Relaxed structures: Fd-3m Si(110) on P21/c La2Si2O7(011)

4 cells of Si(110) on 1 of La2Si2O7(011), with [001] along [100]; the film is strained by +2.8% and −0.2% in the plane and −0.3% along its normal. The learned potential PET-MAD placed the film on the substrate, for up to three pairs of terminations. DFT then relaxed up to 6 Å on each side of the interface, with the rest of the substrate held and the rest of the film rigid, and the same atoms of each slab alone.

The interface (H8La24O84Si120), relaxed in r2SCAN+rVV10:
236
Lattice="5.4243 0 0 -0.0936 15.7818 0 0 0 60.48" pbc="T T F"
La 4.159 8.813 7.66
La 4.361 2.788 7.865
O 2.598 10.458 7.877
O 1.254 2.454 8.093
O -0.059 10.707 8.236
O 0.51 7.665 8.318
O 4.003 0.796 8.478
La 3.93 12.674 8.869
Si 1.398 10.665 8.97
O 2.923 4.249 9.064
O 0.158 4.462 9.135
O 3.037 7.548 9.184
Si 1.486 3.535 9.268
O 5.3 14.545 9.543
Si 1.482 7.847 9.609
O 1.75 12.05 9.701
Si 4.056 15.571 9.726
O 2.789 14.564 9.859
O 1.398 9.43 10.039
La 4.201 5.778 10.51
O 1.453 2.929 10.81
O 0.997 6.945 10.843
O 4.534 12.316 10.956
O 4.272 0.711 11.074
La 1.281 13.653 11.45
O 3.96 10.018 12.03
Si 1.524 3.777 12.197
O 2.748 4.847 12.196
O 3.736 7.356 12.283
Si 4.138 11.605 12.343
O 0.158 4.639 12.477
Si 4.211 0.273 12.624
Si 3.972 8.756 13.02
O 2.79 12.223 13.009
O -0.082 15.005 12.974
O 2.753 15.262 13.051
La 1.401 6.818 13.175
O -0.044 11.924 13.339
O 1.871 2.879 13.489
O 4.497 1.539 13.58
O 5.337 8.669 13.915
O 2.748 8.839 14.123
La 4.075 3.812 14.314
La 1.358 0.878 14.473
La 4.066 13.662 14.747
La 1.349 10.728 14.906
O 2.677 5.701 15.097
O 0.087 5.87 15.305
O 0.927 13.001 15.64
O 3.553 11.661 15.731
O 0.044 2.616 15.881
La 4.023 7.722 16.045
O 2.634 2.317 16.211
Si 1.452 5.784 16.2
O 2.578 15.059 16.169
O -0.011 15.317 16.246
Si 1.214 14.267 16.595
O 5.299 9.881 16.702
Si 1.278 2.92 16.893
O 1.738 7.153 17
Si 3.943 10.743 16.996
O 2.71 9.691 17.106
O 1.448 4.509 17.202
La 4.108 0.986 17.686
O 0.888 2.108 18.229
O 1.217 13.835 18.157
O 4.537 7.585 18.271
O 4.113 11.64 18.343
La 1.317 8.707 18.814
O 3.976 5.184 19.298
O 2.715 0.002 19.394
O 3.686 2.54 19.5
Si 1.388 14.732 19.504
Si 4.147 6.773 19.607
O 0.031 15.594 19.798
Si 4.117 11.208 19.905
Si 3.973 3.909 20.3
O 2.79 7.377 20.289
O 5.342 10.158 20.254
O 2.753 10.415 20.331
La 1.401 1.971 20.455
O 5.38 7.077 20.619
O 1.778 13.814 20.769
O 4.404 12.474 20.86
O 5.337 3.823 21.195
O 2.748 3.993 21.403
La 3.982 14.747 21.594
La 1.264 11.813 21.753
La 4.066 8.816 22.027
La 1.349 5.881 22.186
O 2.677 0.854 22.377
O 0.087 1.024 22.585
O 0.927 8.154 22.92
O 3.553 6.814 23.011
O -0.049 13.551 23.161
La 4.023 2.875 23.325
O 2.578 10.213 23.449
Si 1.448 0.939 23.464
O -0.01 10.468 23.515
O 2.534 13.243 23.537
Si 1.213 9.42 23.871
O 5.274 5.108 24.107
O 1.72 2.343 24.202
Si 1.177 13.865 24.188
Si 3.894 5.96 24.343
O 2.708 4.85 24.377
O 1.353 15.468 24.484
La 4.047 11.822 25.063
O 1.145 8.921 25.406
O 4.536 2.434 25.485
O 0.78 13.134 25.564
O 3.915 6.848 25.751
La 1.187 3.864 25.971
O 2.545 10.798 26.655
Si 1.247 9.819 26.767
Si 4.08 1.914 26.92
O 0.025 10.879 26.918
O 3.625 0.316 27.011
O 3.635 13.431 26.968
Si 3.89 6.114 27.222
O 2.684 2.567 27.399
O 2.499 5.356 27.353
O 5.278 5.356 27.365
La 1.411 12.652 27.708
Si 4.118 14.747 27.719
O 5.36 2.173 27.867
O 1.263 8.788 28.012
O 0.256 14.911 28.056
La 1.624 1.037 28.749
La 1.234 6.754 28.701
O 3.817 7.032 28.697
O 3.191 14.764 29.161
Si 3.64 10.879 30.309
Si 4.072 6.816 30.428
Si 3.756 2.871 30.521
Si 5.228 4.7 30.571
Si 5.23 12.628 30.561
Si 3.92 14.583 30.696
Si 4.834 9.005 30.951
Si 4.814 0.958 31.25
Si 2.455 6.788 32.29
Si 2.537 10.725 32.433
Si 2.525 2.863 32.532
Si 1.13 4.806 32.46
Si 1.172 8.804 32.454
Si 1.087 12.627 32.491
Si 2.393 14.594 32.486
Si 1.286 0.861 32.555
Si 3.843 6.8 34.301
Si 5.205 0.869 34.403
Si 3.912 2.872 34.412
Si 5.224 4.851 34.392
Si 5.193 8.76 34.379
Si 3.844 10.722 34.385
Si 5.172 12.682 34.407
Si 3.819 14.652 34.377
Si 1.191 0.88 36.3
Si 2.514 2.857 36.3
Si 1.167 4.826 36.3
Si 2.49 6.803 36.3
Si 1.144 8.771 36.3
Si 2.467 10.748 36.3
Si 1.12 12.717 36.3
Si 2.443 14.694 36.3
Si 5.237 0.885 38.214
Si 3.891 2.853 38.214
Si 5.214 4.83 38.214
Si 3.868 6.798 38.214
Si 5.191 8.775 38.214
Si 3.844 10.744 38.214
Si 5.167 12.721 38.214
Si 3.821 14.689 38.214
Si 1.191 0.88 40.128
Si 2.514 2.857 40.128
Si 1.167 4.826 40.128
Si 2.49 6.803 40.128
Si 1.144 8.771 40.128
Si 2.467 10.748 40.128
Si 1.12 12.717 40.128
Si 2.443 14.694 40.128
Si 5.237 0.885 42.041
Si 3.891 2.853 42.042
Si 5.214 4.83 42.041
Si 3.868 6.798 42.042
Si 5.191 8.775 42.041
Si 3.844 10.744 42.042
Si 5.167 12.721 42.041
Si 3.821 14.689 42.042
Si 1.191 0.88 43.955
Si 2.514 2.857 43.955
Si 1.167 4.826 43.955
Si 2.49 6.803 43.955
Si 1.144 8.771 43.955
Si 2.467 10.748 43.955
Si 1.12 12.717 43.955
Si 2.443 14.694 43.955
Si 5.237 0.885 45.869
Si 3.891 2.853 45.869
Si 5.214 4.83 45.869
Si 3.868 6.798 45.869
Si 5.191 8.775 45.869
Si 3.844 10.744 45.869
Si 5.167 12.721 45.869
Si 3.821 14.689 45.869
Si 1.192 0.886 47.775
Si 2.51 2.862 47.774
Si 1.168 4.831 47.775
Si 2.487 6.807 47.774
Si 1.145 8.777 47.775
Si 2.463 10.753 47.774
Si 1.122 12.722 47.775
Si 2.44 14.698 47.774
Si 5.232 0.893 49.678
Si 3.895 2.861 49.678
Si 5.209 4.838 49.678
Si 3.872 6.806 49.678
Si 5.186 8.784 49.678
Si 3.849 10.752 49.678
Si 5.162 12.729 49.678
Si 3.825 14.697 49.678
Si 1.204 0.892 51.566
Si 2.498 2.872 51.566
Si 1.181 4.837 51.566
Si 2.475 6.817 51.566
Si 1.157 8.782 51.566
Si 2.451 10.763 51.566
Si 1.134 12.728 51.566
Si 2.428 14.708 51.566
H 0.35 0.884 52.794
H 3.354 2.881 52.791
H 0.327 4.829 52.794
H 3.33 6.827 52.791
H 0.303 8.774 52.794
H 3.307 10.772 52.791
H 0.28 12.72 52.794
H 3.284 14.718 52.791

The strained slab of Fd-3m Si(110) alone (H8Si96), relaxed in r2SCAN+rVV10:
104
Lattice="5.4243 0 0 -0.0936 15.7818 0 0 0 35.84" pbc="T T F"
Si 3.707 2.871 6.823
Si 3.639 6.817 6.772
Si 3.661 10.762 6.823
Si 3.592 14.708 6.771
Si 4.789 0.883 7.459
Si 4.763 4.867 7.461
Si 4.742 8.774 7.458
Si 4.717 12.758 7.46
Si 2.451 2.887 8.822
Si 2.442 6.832 8.819
Si 2.403 10.778 8.821
Si 2.396 14.723 8.819
Si 1.171 0.903 8.877
Si 1.146 4.859 8.878
Si 1.123 8.794 8.877
Si 1.099 12.749 8.877
Si 5.143 0.913 10.77
Si 3.792 2.879 10.761
Si 5.117 4.856 10.771
Si 3.776 6.828 10.763
Si 5.096 8.806 10.771
Si 3.744 10.771 10.761
Si 5.071 12.746 10.771
Si 3.729 14.717 10.763
Si 1.105 0.907 12.685
Si 2.428 2.884 12.685
Si 1.082 4.852 12.685
Si 2.405 6.829 12.685
Si 1.058 8.798 12.685
Si 2.381 10.775 12.685
Si 1.035 12.743 12.685
Si 2.358 14.72 12.685
Si 5.152 0.911 14.598
Si 3.806 2.879 14.598
Si 5.129 4.856 14.598
Si 3.782 6.825 14.598
Si 5.105 8.802 14.598
Si 3.759 10.77 14.598
Si 5.082 12.747 14.598
Si 3.736 14.716 14.598
Si 1.105 0.907 16.512
Si 2.428 2.884 16.512
Si 1.082 4.852 16.512
Si 2.405 6.829 16.512
Si 1.058 8.798 16.512
Si 2.381 10.775 16.512
Si 1.035 12.743 16.512
Si 2.358 14.72 16.512
Si 5.152 0.911 18.426
Si 3.806 2.879 18.426
Si 5.129 4.856 18.426
Si 3.782 6.825 18.426
Si 5.105 8.802 18.426
Si 3.759 10.77 18.426
Si 5.082 12.747 18.426
Si 3.736 14.716 18.426
Si 1.105 0.907 20.34
Si 2.428 2.884 20.339
Si 1.082 4.852 20.34
Si 2.405 6.829 20.339
Si 1.058 8.798 20.34
Si 2.381 10.775 20.339
Si 1.035 12.743 20.34
Si 2.358 14.72 20.339
Si 5.152 0.911 22.253
Si 3.806 2.879 22.253
Si 5.129 4.856 22.253
Si 3.782 6.825 22.253
Si 5.105 8.802 22.253
Si 3.759 10.77 22.253
Si 5.082 12.747 22.253
Si 3.736 14.716 22.253
Si 1.107 0.912 24.159
Si 2.425 2.888 24.158
Si 1.083 4.858 24.159
Si 2.402 6.834 24.158
Si 1.06 8.803 24.159
Si 2.378 10.779 24.158
Si 1.036 12.748 24.159
Si 2.355 14.725 24.158
Si 5.147 0.919 26.063
Si 3.81 2.887 26.063
Si 5.124 4.865 26.063
Si 3.787 6.833 26.063
Si 5.1 8.81 26.063
Si 3.763 10.778 26.063
Si 5.077 12.755 26.063
Si 3.74 14.724 26.063
Si 1.119 0.918 27.951
Si 2.413 2.898 27.951
Si 1.095 4.863 27.951
Si 2.389 6.844 27.951
Si 1.072 8.809 27.951
Si 2.366 10.789 27.951
Si 1.049 12.754 27.951
Si 2.342 14.735 27.951
H 0.265 0.91 29.178
H 3.269 2.908 29.176
H 0.241 4.855 29.178
H 3.245 6.853 29.176
H 0.218 8.801 29.178
H 3.222 10.799 29.176
H 0.195 12.746 29.178
H 3.198 14.744 29.176
